Relaxed structures: P-4m2 InGaP2(112) [zincblende (110)] on P21/c La2Si2O7(011)

2 cells of InGaP2(112) on 1 of La2Si2O7(011), with [1-10] along [100]; the film is strained by −1.6% and −3.8% in the plane and +2.2% along its normal. The learned potential PET-MAD placed the film on the substrate, for up to three pairs of terminations. DFT then relaxed up to 6 Å on each side of the interface, with the rest of the substrate held and the rest of the film rigid, and the same atoms of each slab alone.

The strained slab of P-4m2 InGaP2(112) [zincblende (110)] alone (22 Ga, 22 In and 44 P atoms), relaxed in r2SCAN+rVV10:
88
Lattice="5.4243 0 0 -0.0936 15.7818 0 0 0 34.56" pbc="T T F"
P 2.476 4.491 6.694
P 2.428 12.382 6.694
P 2.244 0.767 6.893
P 2.197 8.658 6.893
In 3.546 6.628 7.379
In 3.499 14.518 7.378
Ga 3.526 2.595 7.475
Ga 3.479 10.487 7.475
In 1.241 4.619 8.94
In 1.194 12.509 8.94
Ga 1.233 0.659 9.042
P 5.259 2.55 9.021
Ga 1.186 8.55 9.042
P 5.212 10.441 9.021
P 5.234 6.663 9.209
P 5.187 14.553 9.209
P 2.554 0.605 11.03
P 2.507 8.496 11.03
In 3.929 2.686 11.159
P 2.481 4.717 11.181
Ga 3.885 6.594 11.161
In 3.882 10.577 11.159
P 2.434 12.607 11.181
Ga 3.838 14.485 11.161
P 5.235 6.537 13.093
P 5.189 14.427 13.093
In 1.244 0.711 13.182
Ga 1.207 4.655 13.182
In 1.197 8.602 13.182
Ga 1.16 12.546 13.182
P 5.257 2.765 13.271
P 5.21 10.655 13.271
P 2.535 4.59 15.142
P 2.488 12.48 15.142
Ga 3.93 2.708 15.231
In 3.92 6.655 15.232
Ga 3.884 10.599 15.231
In 3.874 14.546 15.232
P 2.556 0.818 15.321
P 2.51 8.709 15.321
P 5.258 2.643 17.192
P 5.212 10.534 17.192
Ga 1.23 0.761 17.28
In 1.22 4.708 17.281
Ga 1.183 8.652 17.28
In 1.173 12.599 17.281
P 5.233 6.762 17.37
P 5.186 14.652 17.37
P 2.558 0.696 19.241
P 2.511 8.586 19.241
In 3.943 2.761 19.33
Ga 3.907 6.705 19.33
In 3.897 10.652 19.33
Ga 3.86 14.596 19.33
P 2.533 4.815 19.419
P 2.486 12.706 19.419
P 5.235 6.639 21.29
P 5.188 14.53 21.29
In 1.243 0.814 21.38
Ga 1.206 4.758 21.379
In 1.196 8.705 21.38
Ga 1.159 12.649 21.379
P 5.256 2.868 21.469
P 5.21 10.759 21.469
Ga 3.903 2.82 23.398
P 2.489 4.692 23.367
In 3.905 6.74 23.398
Ga 3.856 10.71 23.398
P 2.442 12.583 23.367
In 3.859 14.631 23.398
P 2.545 0.91 23.53
P 2.499 8.801 23.53
P 5.262 2.741 25.347
P 5.215 10.632 25.347
Ga 1.22 0.855 25.519
P 5.218 6.854 25.543
Ga 1.173 8.746 25.519
P 5.171 14.745 25.543
In 1.23 4.805 25.593
In 1.183 12.696 25.593
Ga 3.494 6.823 27.1
Ga 3.447 14.714 27.1
In 3.572 2.798 27.166
In 3.525 10.689 27.166
P 2.255 0.759 27.669
P 2.208 8.65 27.669
P 2.455 4.909 27.849
P 2.408 12.799 27.849
